Relaxed crystal structures

BiSF (P63/mmc), relaxed in r2SCAN:
{"group": "P6_3/mmc", "cell": {"a": 4.189, "c": 17.134}, "sites": [["Bi", "2a", 0, 0, 0], ["Bi", "2c", "1/3", "2/3", 0.25], ["S", "4f", "1/3", "2/3", 0.0866], ["F", "2b", 0, 0, 0.25], ["F", "2d", "1/3", "2/3", 0.75]]}

BiOF (Pnma), relaxed in r2SCAN:
{"group": "Pnma", "cell": {"a": 6.291, "b": 3.757, "c": 7.397}, "sites": [["Bi", "4c", 0.2182, 0.25, 0.0861], ["O", "4c", 0.8651, 0.25, 0.0627], ["F", "4c", 0.4479, 0.25, 0.8357]]}

LaOF (Pnma), relaxed in r2SCAN:
{"group": "Pnma", "cell": {"a": 6.421, "b": 3.891, "c": 7.113}, "sites": [["La", "4c", 0.2227, 0.25, 0.1027], ["O", "4c", 0.8515, 0.25, 0.0777], ["F", "4c", 0.4753, 0.25, 0.8342]]}

Th2NiBi2F2 (P-4m2), relaxed in r2SCAN:
{"group": "P-4m2", "cell": {"a": 4.422, "c": 7.54}, "sites": [["Th", "2g", 0, 0.5, 0.2062], ["Bi", "2g", 0, 0.5, 0.6711], ["Ni", "1d", 0, 0, 0.5], ["F", "1a", 0, 0, 0], ["F", "1b", 0.5, 0.5, 0]]}

BiOF (P-62m), relaxed in r2SCAN:
{"group": "P-62m", "cell": {"a": 6.207, "c": 3.721}, "sites": [["Bi", "1b", 0, 0, 0.5], ["Bi", "2c", "1/3", "2/3", 0], ["O", "3f", 0.2679, 0, 0], ["F", "3g", 0.5882, 0, 0.5]]}

LaOF (P-62m), relaxed in r2SCAN:
{"group": "P-62m", "cell": {"a": 6.301, "c": 3.818}, "sites": [["La", "1b", 0, 0, 0.5], ["La", "2c", "1/3", "2/3", 0], ["O", "3f", 0.2718, 0, 0], ["F", "3g", 0.5921, 0, 0.5]]}

YbNiBiF (P4/nmm), relaxed in r2SCAN:
{"group": "P4/nmm", "origin": 2, "cell": {"a": 3.938, "c": 9.614}, "sites": [["Yb", "2c", 0.25, 0.25, 0.143], ["Bi", "2c", 0.25, 0.25, 0.6783], ["Ni", "2b", 0.75, 0.25, 0.5], ["F", "2a", 0.75, 0.25, 0]]}

Bi2ThO3F4 (P63/mmc), relaxed in r2SCAN:
{"group": "P6_3/mmc", "cell": {"a": 3.971, "c": 20.933}, "sites": [["Th", "2b", 0, 0, 0.25], ["Bi", "4f", "1/3", "2/3", 0.0709], ["O", "2d", "1/3", "2/3", 0.75], ["O", "4f", "1/3", "2/3", 0.9601], ["F", "4f", "1/3", "2/3", 0.1895], ["F", "4e", 0, 0, 0.1262]]}

BiOF (P4/nmm), relaxed in PBEsol:
{"group": "P4/nmm", "origin": 2, "cell": {"a": 3.736, "c": 6.164}, "sites": [["Bi", "2c", 0.25, 0.25, 0.2101], ["O", "2a", 0.75, 0.25, 0], ["F", "2c", 0.25, 0.25, 0.6495]]}
